Relaxed point defects in GeCu2TeS2 (Cc)

Each is one defect in a periodic cell, named by the atoms that it adds and removes. Nearby atoms may have rearranged, and its site needn't be the most stable one. Unless it was free, the lattice is the bulk crystal's, which may come from another functional.

Ge in place of one S atom (Cu16Ge9S15Te8, charge -2), loosely relaxed in r2SCAN:
48
Lattice="-5.6106 -5.8259 6.3356 -5.6106 5.8259 6.3356 -7.919 -5.8259 -6.3988" pbc="T T T"
Cu -8.893 -3.143 -3.31
Ge -9.123 -6.799 -3.163
S -10.177 -4.823 -2.446
S -6.804 -2.832 -2.405
Cu -13.39 -2.69 -0.157
Cu -6.65 -2.701 -0.144
Ge -10.348 -4.88 0.054
Cu -10.096 -1.106 0.071
Cu -3.349 -1.179 0.151
Ge -11.43 -7.024 0.539
S -7.911 -0.981 0.614
Te -7.852 -4.762 0.73
S -11.259 -2.892 0.704
S -1.153 -1.017 0.795
S -4.6 -2.901 0.857
Ge -11.38 -6.852 3
Cu -11.161 -3.156 2.977
Cu -7.785 2.696 3.029
Cu -4.435 -3.117 3.117
Ge -7.999 -0.976 3.116
Cu -14.564 -4.665 3.221
Cu -7.883 -4.657 3.276
Cu -11.213 1.204 3.283
Cu -4.458 1.181 3.316
S -15.784 -2.877 3.801
Te -15.675 -6.855 3.855
S -12.401 -4.85 3.926
S -9.047 -2.834 3.913
Te -12.275 -1.033 3.905
S -9.026 0.986 3.925
S -5.663 2.986 3.949
Te -8.944 -6.87 3.951
S -5.691 -4.834 3.956
Te -5.56 -1.015 3.97
Cu -15.52 -2.786 6.038
Cu -8.974 -2.6 6.173
Ge -12.449 -4.839 6.295
Ge -5.715 -4.847 6.383
Cu -5.805 -1.29 6.45
Ge -9.107 1.119 6.401
Cu -12.371 -1.155 6.462
Te -16.785 -4.76 7.062
Te -10.024 -4.766 7.098
S -6.888 -3.081 7.14
S -13.511 -3.005 7.071
S -10.184 -0.914 7.13
Te -6.59 0.995 7.079
Ge -10.219 -0.996 9.536

Ge in place of one Te atom (Cu16Ge9S16Te7, charge -2), relaxed in r2SCAN:
48
Lattice="-5.6106 -5.8259 6.3356 -5.6106 5.8259 6.3356 -7.919 -5.8259 -6.3988" pbc="T T T"
Cu -8.993 -3.223 -3.337
Ge -9.246 -6.859 -3.188
S -10.256 -4.878 -2.367
S -6.869 -2.9 -2.419
Cu -6.617 -2.73 -0.173
Cu -10.007 -0.907 0.027
Ge -13.448 -10.676 0.057
Cu -13.528 -7.101 0.084
Ge -10.475 -4.716 0.14
Cu -3.358 -1.169 0.118
S -1.142 -0.923 0.638
S -11.344 -7.156 0.738
Te -7.905 -4.737 0.748
S -11.273 -2.592 0.7
S -7.845 -0.979 0.681
S -4.511 -2.978 0.779
Cu -11.2 -3.087 2.948
Cu -7.784 2.675 3.022
Ge -11.387 -6.944 3.075
Cu -4.374 -3.163 3.062
Cu -14.611 -4.605 3.186
Ge -8.014 -1.011 3.16
Cu -11.282 1.152 3.218
Cu -7.879 -4.656 3.293
Cu -4.486 1.167 3.302
Te -15.669 -6.845 3.807
S -12.394 -4.857 3.809
Te -8.956 -6.885 3.899
S -5.678 -4.837 3.903
S -9.083 -2.855 3.92
Te -5.55 -1.063 3.926
Te -12.371 -1.028 3.931
S -9.096 1.005 3.923
S -5.656 3 3.883
S -15.85 -2.933 4.016
Cu -8.917 -2.631 6.18
Cu -5.462 3.219 6.168
Ge -12.414 -4.832 6.268
Cu -15.637 -2.959 6.273
Ge -9.023 1.035 6.352
Cu -12.424 -1.121 6.481
Te -9.988 -4.763 7.08
S -6.806 -3.073 7.099
S -13.501 -3.017 7.074
S -10.169 -0.93 7.084
Te -6.518 1.061 7.059
Ge -16.726 -4.841 7.184
Ge -10.219 -0.951 9.517

Ge in place of one Cu atom (Cu15Ge9S16Te8, charge +3), loosely relaxed in r2SCAN:
48
Lattice="-5.6106 -5.8259 6.3356 -5.6106 5.8259 6.3356 -7.919 -5.8259 -6.3988" pbc="T T T"
Cu -8.924 -3.128 -3.353
Ge -9.107 -6.823 -3.176
S -10.186 -4.824 -2.486
S -6.854 -2.896 -2.384
Cu -10.057 -8.502 -0.244
Cu -13.402 -2.601 -0.199
Ge -10.233 -4.723 -0.08
Cu -6.682 -2.685 -0.124
Ge -13.533 -6.981 -0.036
Cu -10.091 -1.171 0.099
Cu -3.39 -1.175 0.131
S -11.303 -6.815 0.662
S -11.32 -2.942 0.739
Te -7.811 -4.791 0.764
S -4.549 -2.989 0.762
S -7.918 -0.982 0.782
S -1.202 -0.963 0.765
Cu -4.382 -3.234 3.027
Cu -11.161 -3.145 3.006
Cu -7.802 2.692 3.02
Ge -8.1 -1.011 3.176
Ge -11.418 -6.854 3.316
Cu -14.584 -4.66 3.3
Cu -7.875 -4.675 3.305
Cu -11.255 1.177 3.263
Cu -4.457 1.231 3.329
S -15.8 -2.856 3.82
Te -5.504 -1.041 3.766
Te -15.656 -6.867 3.889
Te -8.942 -6.879 3.92
S -5.681 -4.876 3.916
S -9.059 -2.891 3.945
Te -12.274 -1.051 3.906
S -9.068 1.025 3.933
S -5.686 3.007 3.929
S -12.416 -4.819 3.955
Cu -8.906 -2.696 6.202
Ge -5.618 -4.928 6.293
Ge -9.186 0.961 6.322
Ge -12.508 -4.772 6.371
Cu -12.377 -1.176 6.449
Te -16.742 -4.768 7.063
Te -10.048 -4.791 7.132
S -6.785 -3.027 7.101
S -13.597 -2.944 7.093
S -10.189 -1.03 7.103
Te -6.661 1.128 7.137
Ge -10.178 -1.023 9.52

Ge in place of one Cu atom (Cu15Ge9S16Te8, charge +1), loosely relaxed in r2SCAN:
48
Lattice="-5.6106 -5.8259 6.3356 -5.6106 5.8259 6.3356 -7.919 -5.8259 -6.3988" pbc="T T T"
Ge -9.148 -6.811 -3.276
Cu -8.986 -3.19 -3.317
S -10.241 -4.865 -2.412
S -6.871 -2.858 -2.433
Ge -9.829 -8.182 -0.344
Cu -13.387 -2.686 -0.176
Cu -6.73 -2.723 -0.168
Ge -10.292 -4.765 0.056
Cu -3.29 -1.202 0.094
Cu -10.125 -1.076 0.089
Te -7.818 -4.839 0.747
S -4.597 -2.951 0.683
S -1.098 -0.977 0.737
S -11.3 -2.882 0.765
S -7.938 -1.027 0.774
S -11.596 -6.582 0.942
Cu -4.506 -3.196 2.934
Cu -11.201 -3.144 3.027
Cu -7.76 2.593 3.135
Cu -14.567 -4.722 3.198
Ge -7.992 -1.047 3.209
Ge -11.411 -6.814 3.268
Cu -7.892 -4.662 3.28
Cu -11.241 1.204 3.257
Cu -4.489 1.17 3.305
S -15.857 -2.936 3.577
Te -15.686 -6.879 3.88
Te -8.929 -6.907 3.885
S -5.698 -4.857 3.917
S -9.079 -2.876 3.927
Te -5.519 -1.075 3.919
Te -12.316 -1.022 3.865
S -9.073 0.936 3.942
S -12.44 -4.827 3.989
S -5.655 2.967 3.96
Cu -8.916 -2.692 6.188
Ge -5.693 -4.758 6.33
Ge -12.368 -4.951 6.387
Cu -12.334 -1.223 6.42
Cu -5.73 -1.206 6.433
Ge -9.139 1.02 6.357
Te -16.717 -4.603 7.028
Te -6.68 1.051 7.049
Te -9.939 -4.834 7.109
S -6.824 -2.998 7.144
S -10.16 -0.996 7.089
S -13.326 -3.101 7.194
Ge -10.218 -1.02 9.523
